Relaxed point defects in NaB13C2 (Imma)

Each is one defect in a periodic cell, named by the atoms that it adds and removes. Nearby atoms may have rearranged, and its site needn't be the most stable one. Unless it was free, the lattice is the bulk crystal's, which may come from another functional.

One interstitial C atom (B104C17Na8, charge -1, atomic moments summing to 0.8 μB), loosely relaxed in r2SCAN:
129
Lattice="-5.6602 0 -8.0704 -5.6602 0 8.0704 0 10.9167 0" pbc="T T T"
B -5.645 7.269 -7.948
B -5.645 9.104 -7.947
B -6.552 6.17 -6.771
B -6.553 10.204 -6.77
B -5.643 0.814 -6.658
B -5.643 4.643 -6.659
B -7.547 6.087 -5.3
Na -5.485 8.187 -5.272
B -7.548 10.286 -5.299
B -5.587 2.727 -5.232
C -5.619 1.327 -5.113
C -5.618 4.128 -5.116
B -7.048 0.91 -4.467
B -7.048 4.545 -4.469
B -4.25 4.696 -4.45
B -4.249 0.76 -4.449
B -8.509 1.864 -3.951
B -8.509 3.591 -3.95
B -8.415 6.951 -4.047
B -8.416 9.422 -4.046
B -2.82 1.803 -3.919
B -2.82 3.654 -3.919
B -6.977 6.014 -3.598
B -4.282 6.283 -3.617
B -4.282 10.09 -3.616
B -6.978 10.358 -3.597
C -7.886 8.187 -3.199
C -5.697 6.764 -3.018
B -6.27 8.187 -2.995
C -5.697 9.609 -3.018
B -3.734 0.705 -2.755
Na -5.585 2.728 -2.753
B -3.734 4.751 -2.756
B -7.563 0.877 -2.747
B -7.563 4.579 -2.748
B -2.823 6.285 -2.626
B -2.823 10.089 -2.625
B -8.486 6.036 -2.535
B -8.487 10.337 -2.534
B -8.357 8.187 -1.678
B -5.667 6.28 -1.458
B -5.667 10.092 -1.457
B -4.742 0.717 -1.294
B -0.907 0.722 -1.282
B -10.415 0.753 -1.279
B -6.55 0.761 -1.279
Na -2.828 2.729 -1.299
B -10.415 4.703 -1.28
B -6.55 4.695 -1.28
B -4.742 4.74 -1.295
B -0.907 4.735 -1.283
Na -8.489 2.729 -1.22
B -2.833 8.187 -1.167
C -8.492 6.757 -1.115
C -2.819 6.775 -1.059
C -8.493 9.616 -1.114
C -2.819 9.599 -1.058
B -7.107 6.241 -0.445
B -1.426 6.243 -0.408
B -9.851 6.25 -0.427
B -4.228 6.251 -0.429
B -9.852 10.123 -0.425
B -7.107 10.131 -0.443
B -4.228 10.123 -0.427
B -1.427 10.132 -0.406
B -5.639 1.813 -0.112
B -5.638 3.643 -0.111
B -5.66 7.272 0.099
B -5.659 9.101 0.1
B -9.876 0.783 0.408
B -7.084 0.783 0.406
B -4.218 0.773 0.403
B -1.426 0.783 0.415
B -9.875 4.674 0.407
B -7.084 4.673 0.406
B -4.217 4.684 0.403
B -1.426 4.674 0.413
C -2.827 1.319 1.04
C -2.826 4.138 1.038
Na -8.48 8.187 0.989
C -8.479 1.317 1.064
B -2.829 2.729 1.138
C -8.479 4.14 1.063
B -8.479 2.729 1.187
B -10.389 6.18 1.276
B -6.568 6.185 1.268
B -4.743 6.185 1.28
Na -2.775 8.187 1.322
B -10.39 10.193 1.277
B -6.568 10.188 1.269
B -4.743 10.189 1.281
B -5.654 0.804 1.41
B -5.654 4.653 1.409
B -8.48 0.8 2.618
B -2.826 0.857 2.605
B -2.826 4.599 2.604
B -8.48 4.656 2.617
B -9.384 6.193 2.743
B -7.57 6.192 2.735
Na -5.723 8.188 2.736
B -9.385 10.181 2.744
B -7.57 10.181 2.736
B -5.683 2.728 2.845
B -3.723 6.144 2.769
B -3.723 10.228 2.77
C -5.669 1.32 2.958
C -5.67 4.136 2.957
B -7.048 0.771 3.615
B -4.271 0.837 3.614
B -4.271 4.619 3.613
B -7.048 4.685 3.615
B -8.479 7.281 3.908
B -8.479 9.092 3.91
B -7.038 6.252 4.442
B -7.039 10.12 4.444
B -4.254 6.126 4.479
B -4.254 10.247 4.481
C -5.618 6.766 5.097
C -5.619 9.608 5.099
B -5.589 8.187 5.199
B -7.571 0.711 5.318
B -3.763 0.855 5.322
Na -5.71 2.729 5.316
B -3.764 4.601 5.32
B -7.572 4.745 5.317
B -5.644 6.264 6.661
B -5.645 10.11 6.662
B -5.662 1.816 7.959
B -5.662 3.641 7.959

One interstitial C atom (B104C17Na8, charge -3, atomic moments summing to 0.7 μB), loosely relaxed in r2SCAN:
129
Lattice="-5.6602 0 -8.0704 -5.6602 0 8.0704 0 10.9167 0" pbc="T T T"
B -5.653 7.273 -7.96
B -5.65 9.104 -7.96
B -5.673 0.817 -6.631
B -5.675 4.646 -6.628
B -7.56 6.281 -5.33
B -7.558 10.097 -5.332
C -5.655 1.309 -5.064
B -6.187 2.729 -5.129
C -5.659 4.151 -5.063
Na -5.615 8.188 -5.131
C -7.794 2.728 -5.02
B -6.951 0.607 -4.462
B -4.255 0.81 -4.463
B -4.258 4.65 -4.46
B -6.954 4.855 -4.46
B -8.427 1.6 -3.997
B -8.426 3.857 -3.999
B -2.798 1.812 -3.919
B -2.799 3.648 -3.917
B -4.262 6.221 -3.619
B -7.015 6.394 -3.59
B -7.012 9.982 -3.593
B -4.258 10.158 -3.623
C -5.608 6.824 -2.955
C -5.603 9.555 -2.964
B -7.54 0.671 -2.778
B -3.71 0.725 -2.754
Na -5.476 2.73 -2.802
B -3.713 4.734 -2.752
B -7.542 4.788 -2.776
B -8.483 6.278 -2.595
B -2.809 6.289 -2.628
B -8.481 10.098 -2.598
B -2.805 10.09 -2.631
B -5.024 8.189 -2.544
B -3.515 8.19 -1.59
B -9.12 8.188 -1.508
B -5.665 6.273 -1.446
B -5.662 10.101 -1.449
B -6.56 0.709 -1.301
B -4.738 0.716 -1.293
B -0.919 0.717 -1.279
Na -8.439 2.729 -1.281
B -4.741 4.741 -1.29
B -0.921 4.744 -1.276
B -6.564 4.75 -1.299
C -8.538 6.809 -1.085
C -2.858 6.828 -1.093
C -2.853 9.548 -1.095
C -8.535 9.57 -1.089
Na -2.829 2.73 -1.044
B -9.877 6.21 -0.433
B -7.138 6.308 -0.445
B -4.232 6.255 -0.426
B -1.464 6.303 -0.436
B -7.137 10.067 -0.449
B -4.229 10.12 -0.429
B -1.461 10.075 -0.439
B -9.873 10.167 -0.435
B -5.656 1.806 -0.13
B -5.657 3.652 -0.129
B -5.683 7.28 0.106
B -5.684 9.094 0.104
B -9.9 0.802 0.417
B -7.099 0.757 0.39
B -4.21 0.778 0.403
B -1.46 0.761 0.42
B -9.902 4.66 0.419
B -7.102 4.703 0.392
B -4.212 4.678 0.405
B -1.462 4.7 0.423
Na -2.793 8.188 1.046
C -8.481 1.317 1.053
C -2.853 1.296 1.069
C -8.485 4.144 1.055
C -2.854 4.162 1.072
Na -8.463 8.188 1.062
B -8.49 2.731 1.173
B -10.411 6.184 1.28
B -6.581 6.199 1.272
B -4.764 6.214 1.271
B -0.905 6.219 1.273
B -10.408 10.195 1.279
B -6.579 10.177 1.269
B -4.764 10.161 1.266
B -0.902 10.159 1.27
B -5.658 0.794 1.39
B -5.66 4.665 1.392
B -2.682 2.728 1.572
B -2.833 0.651 2.521
B -2.834 4.808 2.526
B -8.471 0.809 2.618
B -8.474 4.651 2.621
B -9.39 6.18 2.747
B -7.564 6.193 2.743
B -3.758 10.094 2.75
B -9.386 10.196 2.744
B -7.56 10.183 2.74
B -5.628 2.73 2.846
B -3.762 6.282 2.752
C -5.631 1.311 2.951
C -5.634 4.148 2.955
Na -5.742 8.188 2.968
B -4.255 0.719 3.581
B -7.031 0.761 3.621
B -7.033 4.701 3.624
B -4.257 4.741 3.583
B -8.474 7.274 3.89
B -2.838 7.295 3.927
B -8.47 9.105 3.889
B -2.837 9.083 3.926
B -4.277 6.249 4.46
B -7.002 6.309 4.46
B -6.999 10.07 4.458
B -4.275 10.128 4.459
C -5.617 6.817 5.128
C -5.614 9.562 5.124
B -7.559 0.708 5.318
B -3.73 0.724 5.3
Na -5.765 2.731 5.321
B -3.733 4.737 5.303
B -7.561 4.753 5.321
B -5.018 8.189 5.565
B -5.661 6.257 6.634
B -5.657 10.119 6.632
B -4.762 0.752 6.788
B -4.765 4.709 6.79
B -5.686 1.816 7.967
B -5.687 3.645 7.968

One interstitial C atom (B104C17Na8, charge -5, atomic moments summing to 0.8 μB), loosely relaxed in r2SCAN:
129
Lattice="-5.6602 0 -8.0704 -5.6602 0 8.0704 0 10.9167 0" pbc="T T T"
B -5.647 7.268 -7.971
B -5.646 9.107 -7.974
B -5.681 0.814 -6.632
B -5.682 4.646 -6.626
B -7.558 6.389 -5.342
B -7.561 9.988 -5.349
C -5.716 1.301 -5.074
B -6.323 2.73 -5.068
C -5.717 4.16 -5.069
Na -5.584 8.188 -5.141
C -7.923 2.73 -4.789
B -6.981 0.496 -4.495
B -4.289 0.825 -4.474
B -4.29 4.637 -4.468
B -6.979 4.97 -4.487
B -8.387 1.447 -4.082
B -8.375 4.01 -4.073
B -2.812 1.821 -3.934
B -2.812 3.641 -3.93
B -4.256 6.222 -3.619
B -7.002 6.45 -3.6
B -7.001 9.928 -3.605
B -4.254 10.156 -3.626
C -5.588 9.527 -2.95
C -5.587 6.855 -2.939
B -7.544 0.599 -2.806
B -3.724 0.745 -2.764
Na -5.526 2.73 -2.821
B -3.724 4.717 -2.758
B -7.541 4.863 -2.801
B -8.48 6.321 -2.607
B -2.815 6.254 -2.611
B -8.484 10.056 -2.613
B -2.815 10.125 -2.616
B -4.93 8.189 -2.475
B -9.137 8.185 -1.505
B -3.401 8.19 -1.52
Na -8.423 2.73 -1.391
B -5.655 6.284 -1.432
B -5.656 10.091 -1.438
B -6.57 0.691 -1.319
B -4.746 0.73 -1.293
B -0.921 0.723 -1.277
B -4.745 4.727 -1.287
B -0.92 4.738 -1.272
B -6.569 4.769 -1.313
C -8.542 6.818 -1.079
C -2.861 6.804 -1.096
C -8.542 9.56 -1.089
C -2.857 9.573 -1.103
Na -2.813 2.731 -0.971
B -9.877 6.209 -0.432
B -4.21 6.22 -0.433
B -7.14 6.315 -0.442
B -1.466 6.304 -0.436
B -7.14 10.058 -0.449
B -1.464 10.073 -0.441
B -9.876 10.167 -0.438
B -4.209 10.155 -0.439
B -5.67 1.804 -0.136
B -5.669 3.655 -0.133
B -5.673 7.278 0.106
B -5.676 9.097 0.101
B -9.904 0.8 0.41
B -7.102 0.753 0.38
B -4.201 0.796 0.417
B -1.461 0.762 0.428
B -9.904 4.661 0.417
B -7.101 4.707 0.387
B -4.201 4.661 0.423
B -1.462 4.699 0.433
C -8.484 1.317 1.043
Na -2.794 8.187 0.995
C -2.833 1.297 1.125
B -8.491 2.73 1.145
C -8.485 4.144 1.05
C -2.832 4.161 1.13
Na -8.47 8.189 1.06
B -10.412 6.184 1.276
B -6.579 6.2 1.269
B -4.764 6.23 1.264
B -0.9 6.245 1.261
B -4.766 10.145 1.257
B -0.899 10.132 1.256
B -10.411 10.193 1.27
B -6.58 10.177 1.263
B -5.656 0.793 1.387
B -5.656 4.666 1.393
B -2.691 2.727 1.729
B -2.819 0.519 2.524
B -2.814 4.935 2.533
B -8.481 0.817 2.613
B -8.481 4.644 2.619
B -9.392 6.175 2.746
B -7.566 6.186 2.745
B -3.758 6.346 2.734
B -3.759 10.026 2.726
B -9.391 10.202 2.739
B -7.566 10.19 2.74
B -5.577 2.73 2.855
C -5.611 1.305 2.951
C -5.61 4.154 2.959
Na -5.717 8.187 2.977
B -4.233 0.648 3.565
B -7.03 0.768 3.617
B -7.029 4.693 3.623
B -4.23 4.808 3.574
B -8.472 7.265 3.901
B -2.849 7.339 3.94
B -2.854 9.039 3.933
B -8.472 9.114 3.899
B -7.008 6.305 4.468
B -4.277 6.286 4.461
B -7.008 10.075 4.463
B -4.278 10.092 4.454
C -5.626 6.816 5.135
C -5.626 9.561 5.128
B -7.566 0.727 5.312
B -3.707 0.693 5.268
Na -5.719 2.731 5.326
B -7.566 4.734 5.317
B -3.704 4.767 5.276
B -5.056 8.192 5.581
B -5.663 6.249 6.636
B -5.662 10.125 6.631
B -4.753 0.745 6.77
B -4.752 4.715 6.776
B -5.682 1.814 7.966
B -5.681 3.647 7.969

Na in place of one B atom (B103C16Na9, charge +2), loosely relaxed in r2SCAN:
128
Lattice="-5.6602 0 -8.0704 -5.6602 0 8.0704 0 10.9167 0" pbc="T T T"
B -5.659 7.272 -7.954
B -5.659 9.1 -7.955
B -5.638 0.774 -6.659
B -5.638 4.68 -6.657
Na -6.791 2.728 -5.925
Na -5.65 8.188 -5.323
C -5.632 0.989 -5.09
C -5.632 4.464 -5.09
B -7.047 0.767 -4.43
B -4.248 0.786 -4.434
B -7.046 4.693 -4.429
B -4.248 4.676 -4.433
B -8.477 1.813 -3.917
B -2.83 1.819 -3.921
B -8.475 3.646 -3.916
B -2.832 3.64 -3.92
B -7.054 6.257 -3.6
B -4.258 6.252 -3.598
B -7.054 10.118 -3.6
B -4.259 10.124 -3.599
C -5.657 6.775 -2.975
C -5.657 9.6 -2.977
Na -5.627 2.729 -2.875
B -5.656 8.188 -2.866
B -9.391 0.728 -2.746
B -7.576 0.714 -2.734
B -3.735 0.713 -2.732
B -9.391 4.73 -2.744
B -7.575 4.745 -2.733
B -3.736 4.746 -2.731
B -8.498 6.272 -2.612
B -2.815 6.272 -2.611
B -8.498 10.103 -2.613
B -2.815 10.104 -2.613
B -5.66 6.272 -1.414
B -5.66 10.103 -1.415
B -10.398 0.727 -1.285
B -6.565 0.725 -1.287
B -4.751 0.722 -1.29
B -0.909 0.727 -1.286
Na -8.443 2.729 -1.276
Na -2.796 2.729 -1.337
B -10.397 4.73 -1.283
B -6.565 4.734 -1.286
B -4.751 4.737 -1.289
B -0.908 4.73 -1.284
B -8.486 8.187 -1.172
B -2.824 8.187 -1.173
C -8.487 6.775 -1.063
C -2.827 6.775 -1.061
C -8.486 9.599 -1.066
C -2.828 9.599 -1.065
B -9.878 6.244 -0.428
B -7.094 6.243 -0.413
B -1.436 6.243 -0.427
B -4.226 6.25 -0.417
B -9.878 10.128 -0.43
B -7.094 10.132 -0.415
B -4.226 10.125 -0.419
B -1.437 10.13 -0.429
B -5.66 1.813 -0.125
B -5.66 3.645 -0.124
B -5.661 7.276 0.116
B -5.661 9.099 0.116
B -9.864 0.771 0.408
B -7.093 0.783 0.411
B -4.241 0.765 0.404
B -1.445 0.773 0.403
B -9.864 4.686 0.41
B -7.092 4.675 0.412
B -4.241 4.694 0.405
B -1.445 4.684 0.404
C -2.85 1.318 1.048
C -8.486 1.315 1.058
B -3.044 2.728 1.062
C -8.485 4.143 1.06
C -2.851 4.14 1.05
B -8.493 2.729 1.171
B -10.39 6.197 1.273
B -6.573 6.186 1.285
B -4.754 6.189 1.285
B -0.923 6.193 1.274
Na -8.457 8.187 1.274
Na -2.863 8.187 1.27
B -10.391 10.177 1.27
B -6.573 10.189 1.283
B -4.754 10.186 1.283
B -0.922 10.18 1.271
B -5.664 0.808 1.415
B -5.664 4.651 1.417
B -8.48 0.805 2.605
B -2.841 0.796 2.608
B -8.481 4.654 2.608
B -2.841 4.663 2.609
B -9.383 6.189 2.741
B -7.563 6.183 2.747
B -3.752 6.187 2.749
B -1.929 6.193 2.736
Na -5.661 8.187 2.74
B -9.383 10.187 2.738
B -7.563 10.192 2.745
B -3.753 10.188 2.747
B -1.929 10.183 2.734
B -5.663 2.73 2.862
C -5.655 1.316 2.972
C -5.655 4.143 2.974
B -7.053 0.785 3.612
B -4.264 0.785 3.617
B -7.053 4.673 3.614
B -4.263 4.674 3.618
B -8.494 7.272 3.911
B -2.822 7.273 3.909
B -8.494 9.104 3.91
B -2.822 9.103 3.909
B -7.049 6.243 4.447
B -7.05 10.132 4.444
B -4.263 10.134 4.448
B -4.264 6.242 4.45
C -5.657 6.771 5.096
C -5.657 9.604 5.089
B -5.656 8.188 5.205
B -7.581 0.725 5.319
Na -5.642 2.729 5.313
B -7.581 4.732 5.321
B -5.656 10.107 6.647
B -5.656 6.266 6.651
B -5.649 1.811 7.958
B -5.649 3.645 7.96

Na in place of one B atom (B103C16Na9, charge +4), loosely relaxed in r2SCAN:
128
Lattice="-5.6602 0 -8.0704 -5.6602 0 8.0704 0 10.9167 0" pbc="T T T"
B -5.669 7.249 -7.955
B -5.67 9.111 -7.994
B -5.648 4.688 -6.67
Na -6.651 2.484 -6.215
Na -5.689 8.128 -5.288
B -3.779 10.174 -5.34
B -7.482 10.254 -5.321
C -5.663 4.183 -5.157
B -5.131 2.967 -4.579
B -4.223 0.738 -4.457
B -7.062 4.649 -4.456
C -5.521 1.527 -4.421
B -4.241 4.648 -4.434
B -6.971 0.856 -4.342
B -8.486 1.836 -3.9
B -2.781 1.777 -3.94
B -8.495 3.643 -3.909
B -2.848 3.606 -3.938
B -7.052 6.234 -3.632
B -4.278 6.223 -3.606
B -7.026 10.126 -3.615
B -4.268 10.058 -3.632
C -5.664 6.765 -2.985
C -5.654 9.596 -2.963
B -5.666 8.175 -2.858
B -1.939 4.714 -2.754
B -7.598 0.721 -2.7
B -3.741 0.716 -2.735
B -7.587 4.741 -2.749
B -3.756 4.733 -2.725
B -8.494 6.272 -2.63
B -2.832 6.257 -2.62
B -8.472 10.092 -2.627
B -2.841 10.069 -2.635
Na -5.959 2.763 -2.424
Na -2.848 2.747 -1.358
B -5.672 6.279 -1.418
B -5.662 10.094 -1.411
B -6.584 0.702 -1.258
B -4.757 0.714 -1.284
Na -8.552 2.781 -1.286
B -4.768 4.741 -1.283
B -0.926 4.724 -1.301
B -6.59 4.762 -1.275
B -8.49 8.175 -1.186
B -2.846 8.166 -1.184
C -8.494 6.77 -1.073
C -2.841 6.761 -1.068
C -8.486 9.592 -1.068
C -2.843 9.587 -1.081
B -9.885 10.104 -0.461
B -1.442 10.096 -0.466
B -9.883 6.248 -0.432
B -7.104 6.249 -0.411
B -4.24 6.245 -0.419
B -1.451 6.24 -0.426
B -7.094 10.113 -0.406
B -4.233 10.115 -0.419
B -5.67 1.812 -0.094
B -5.67 3.657 -0.099
B -5.667 7.273 0.12
B -5.657 9.086 0.123
B -9.833 0.771 0.33
B -1.539 0.755 0.27
B -7.103 0.767 0.423
B -4.241 0.757 0.403
B -9.879 4.685 0.395
B -7.101 4.683 0.413
B -4.248 4.692 0.406
B -1.451 4.677 0.397
C -2.827 1.323 1.028
C -8.497 4.145 1.041
C -2.849 4.139 1.043
C -8.543 1.317 1.056
B -3.047 2.743 1.058
B -8.506 2.742 1.155
B -10.392 10.103 1.247
B -0.917 10.149 1.247
B -10.407 6.191 1.269
B -6.581 6.179 1.289
B -4.758 6.182 1.286
B -0.926 6.185 1.273
Na -8.405 8.125 1.261
Na -2.902 8.136 1.283
B -6.57 10.174 1.292
B -4.734 10.187 1.289
B -5.662 0.802 1.43
B -5.671 4.65 1.418
B -8.483 0.796 2.594
B -2.782 0.844 2.617
B -8.481 4.636 2.597
B -2.841 4.637 2.609
B -9.402 6.167 2.73
B -7.58 6.165 2.744
B -3.747 6.176 2.74
B -1.925 6.172 2.73
Na -5.636 8.161 2.737
B -7.594 10.167 2.721
B -3.679 10.209 2.73
B -5.659 2.72 2.845
C -5.64 1.304 2.975
C -5.662 4.131 2.967
B -7.033 0.767 3.602
B -4.239 0.797 3.615
B -7.058 4.655 3.602
B -4.271 4.668 3.613
B -8.506 7.239 3.906
B -2.818 7.268 3.898
B -8.502 9.057 3.894
B -2.79 9.104 3.899
B -7.065 6.212 4.441
B -4.267 6.24 4.432
B -7.053 10.109 4.429
B -4.237 10.131 4.433
C -5.677 6.747 5.075
C -5.645 9.578 5.055
Na -5.65 2.789 5.242
B -5.661 8.156 5.172
B -7.573 0.706 5.279
B -3.725 0.721 5.302
B -3.744 4.743 5.31
B -5.67 6.269 6.632
B -5.659 10.087 6.597
B -6.559 0.711 6.713
B -4.77 0.716 6.727
B -4.745 4.738 6.765
B -5.656 1.812 7.782
B -5.653 3.664 7.93

Na in place of one B atom (B103C16Na9, charge -2), loosely relaxed in r2SCAN:
128
Lattice="-5.6602 0 -8.0704 -5.6602 0 8.0704 0 10.9167 0" pbc="T T T"
B -5.663 7.255 -7.94
B -5.662 9.119 -7.94
B -5.645 0.853 -6.624
B -5.645 4.606 -6.623
Na -7.017 2.73 -6.074
B -7.568 6.18 -5.319
B -3.729 6.155 -5.316
Na -5.653 8.187 -5.329
B -7.568 10.194 -5.319
C -5.621 1.308 -5.077
C -5.622 4.15 -5.074
B -7.025 0.818 -4.444
B -4.259 0.836 -4.443
B -7.025 4.639 -4.443
B -4.259 4.621 -4.441
B -8.493 1.801 -3.913
B -2.808 1.832 -3.911
B -2.807 3.627 -3.909
B -8.495 3.656 -3.913
B -7.044 6.23 -3.622
B -4.251 6.218 -3.618
B -7.043 10.144 -3.623
B -4.25 10.157 -3.62
Na -5.618 2.729 -2.967
C -5.647 6.773 -2.983
C -5.646 9.603 -2.985
B -5.644 8.188 -2.878
B -7.577 0.723 -2.748
B -3.724 0.736 -2.74
B -7.578 4.735 -2.747
B -3.724 4.722 -2.739
B -8.484 6.271 -2.619
B -2.814 6.256 -2.623
B -8.483 10.103 -2.62
B -2.813 10.12 -2.625
B -5.659 6.274 -1.423
B -5.658 10.101 -1.424
B -10.407 0.734 -1.291
B -6.566 0.724 -1.292
B -4.745 0.723 -1.288
B -0.91 0.744 -1.283
Na -8.486 2.729 -1.293
B -10.407 4.723 -1.289
B -6.567 4.734 -1.292
B -4.746 4.736 -1.287
B -0.911 4.713 -1.281
B -8.495 8.187 -1.166
B -2.81 8.187 -1.177
Na -2.811 2.729 -1.094
C -8.495 6.774 -1.059
C -2.819 6.774 -1.066
C -8.494 9.6 -1.06
C -2.818 9.601 -1.068
B -9.887 6.228 -0.409
B -7.094 6.244 -0.416
B -1.437 6.214 -0.403
B -4.231 6.262 -0.421
B -9.886 10.146 -0.41
B -7.094 10.131 -0.417
B -4.23 10.112 -0.422
B -1.437 10.16 -0.404
B -5.66 1.798 -0.127
B -5.661 3.661 -0.127
B -5.672 7.284 0.099
B -5.671 9.091 0.099
B -4.225 0.737 0.422
B -9.881 0.796 0.413
B -7.083 0.78 0.414
B -1.483 0.835 0.421
B -1.484 4.622 0.423
B -9.882 4.661 0.415
B -7.084 4.679 0.414
B -4.227 4.722 0.422
C -8.48 1.318 1.054
C -2.907 1.34 1.086
C -8.48 4.14 1.056
C -2.908 4.119 1.084
B -8.478 2.729 1.175
B -10.41 6.158 1.293
B -6.573 6.197 1.282
B -4.754 6.223 1.277
B -0.913 6.151 1.29
Na -8.493 8.187 1.298
Na -2.81 8.187 1.279
B -10.409 10.218 1.292
B -6.572 10.177 1.281
B -4.753 10.152 1.276
B -0.913 10.224 1.29
B -5.654 0.773 1.435
B -5.655 4.686 1.436
B -3.557 2.73 1.462
B -5.071 2.727 2.497
B -8.468 0.832 2.624
B -2.845 0.773 2.6
B -8.468 4.626 2.626
B -2.847 4.684 2.601
B -7.565 6.164 2.752
B -3.733 6.22 2.754
Na -5.675 8.188 2.754
B -9.387 10.22 2.754
B -7.564 10.211 2.75
B -3.731 10.155 2.753
C -5.612 1.342 2.936
C -5.614 4.113 2.934
B -7.001 0.848 3.6
B -4.277 0.75 3.601
B -7 4.611 3.601
B -4.28 4.707 3.601
B -8.482 7.256 3.914
B -2.806 7.277 3.926
B -8.481 9.119 3.915
B -2.805 9.097 3.926
B -7.041 6.213 4.441
B -7.04 10.163 4.44
B -4.256 6.256 4.451
B -4.255 10.12 4.45
Na -5.709 2.729 5.067
C -5.66 6.774 5.109
C -5.659 9.601 5.103
B -5.668 8.188 5.215
B -7.564 0.744 5.317
B -3.74 0.719 5.315
B -7.564 4.714 5.318
B -3.742 4.739 5.316
B -5.662 6.254 6.662
B -5.661 10.118 6.661
B -5.654 1.824 7.942
B -5.653 3.634 7.944

Na in place of one B atom (B103C16Na9, charge -4), relaxed in r2SCAN:
128
Lattice="-5.6602 0 -8.0704 -5.6602 0 8.0704 0 10.9167 0" pbc="T T T"
B -5.661 7.239 -7.943
B -5.664 9.132 -7.945
B -5.646 0.85 -6.622
B -5.644 4.607 -6.619
Na -7.014 2.729 -6.058
B -7.574 6.192 -5.324
B -3.727 6.153 -5.314
Na -5.673 8.187 -5.341
B -7.577 10.181 -5.326
C -5.632 1.295 -5.075
C -5.629 4.161 -5.071
B -7.032 0.804 -4.447
B -4.266 0.836 -4.446
B -4.266 4.624 -4.442
B -7.03 4.652 -4.443
B -8.501 1.788 -3.916
B -2.819 1.841 -3.926
B -2.819 3.621 -3.923
B -8.5 3.667 -3.914
B -7.049 6.24 -3.622
B -4.24 6.217 -3.612
B -7.051 10.134 -3.625
B -4.242 10.162 -3.616
Na -5.616 2.729 -2.967
C -5.645 6.774 -2.987
C -5.647 9.602 -2.99
B -5.626 8.188 -2.879
B -7.585 0.711 -2.75
B -3.725 0.748 -2.744
B -7.583 4.746 -2.747
B -3.723 4.712 -2.741
B -2.805 6.229 -2.596
B -8.499 6.283 -2.622
B -8.501 10.09 -2.625
B -2.808 10.149 -2.601
B -2.192 8.188 -1.515
B -5.642 6.285 -1.418
B -5.644 10.09 -1.42
B -10.41 0.743 -1.291
B -6.56 0.713 -1.292
B -4.736 0.71 -1.284
B -0.908 0.775 -1.278
Na -8.489 2.728 -1.3
B -10.408 4.711 -1.287
B -6.559 4.744 -1.29
B -4.734 4.749 -1.282
B -0.906 4.681 -1.275
B -8.514 8.186 -1.162
Na -2.813 2.729 -1.09
C -8.495 6.774 -1.053
C -2.773 6.807 -1.095
C -8.496 9.599 -1.056
C -2.777 9.567 -1.102
B -9.896 6.224 -0.415
B -1.45 6.183 -0.425
B -7.087 6.251 -0.414
B -4.178 6.322 -0.438
B -9.898 10.147 -0.418
B -7.089 10.123 -0.416
B -4.18 10.053 -0.441
B -1.454 10.19 -0.428
B -5.654 1.787 -0.127
B -5.653 3.672 -0.126
B -5.665 7.293 0.102
B -5.666 9.083 0.101
B -4.216 0.713 0.417
B -9.881 0.796 0.411
B -7.077 0.77 0.414
B -1.478 0.843 0.423
B -1.476 4.614 0.425
B -9.879 4.66 0.415
B -7.076 4.688 0.418
B -4.215 4.747 0.419
C -8.475 1.319 1.048
Na -2.852 8.188 1.033
C -2.908 1.344 1.088
C -8.472 4.14 1.054
C -2.908 4.114 1.089
B -8.469 2.729 1.171
B -10.408 6.155 1.29
B -6.565 6.207 1.289
B -4.746 6.242 1.273
B -0.914 6.151 1.28
Na -8.46 8.188 1.314
B -4.747 10.133 1.271
B -10.41 10.219 1.288
B -6.567 10.168 1.287
B -0.916 10.222 1.278
B -5.646 0.762 1.433
B -5.645 4.698 1.435
B -3.572 2.729 1.454
B -5.056 2.73 2.503
B -8.47 0.835 2.622
B -2.854 0.76 2.601
B -8.468 4.627 2.625
B -2.853 4.696 2.603
B -7.561 6.164 2.763
B -3.738 6.239 2.76
B -3.739 10.135 2.757
B -9.388 10.223 2.753
B -7.563 10.214 2.759
C -5.612 1.345 2.931
C -5.612 4.114 2.933
Na -5.621 8.186 3
B -4.288 0.724 3.604
B -7.007 0.857 3.598
B -7.005 4.604 3.601
B -4.286 4.732 3.606
B -8.482 7.244 3.92
B -2.812 7.286 3.925
B -8.484 9.137 3.917
B -2.813 9.087 3.924
B -7.025 6.187 4.466
B -4.304 6.316 4.472
B -4.308 10.056 4.467
B -7.028 10.194 4.461
Na -5.701 2.729 5.062
C -5.699 6.808 5.142
C -5.707 9.568 5.128
B -3.753 0.703 5.31
B -7.571 0.777 5.31
B -7.568 4.684 5.314
B -3.751 4.752 5.312
B -6.295 8.188 5.556
B -5.67 6.226 6.638
B -5.674 10.142 6.634
B -5.644 1.831 7.957
B -5.643 3.624 7.959
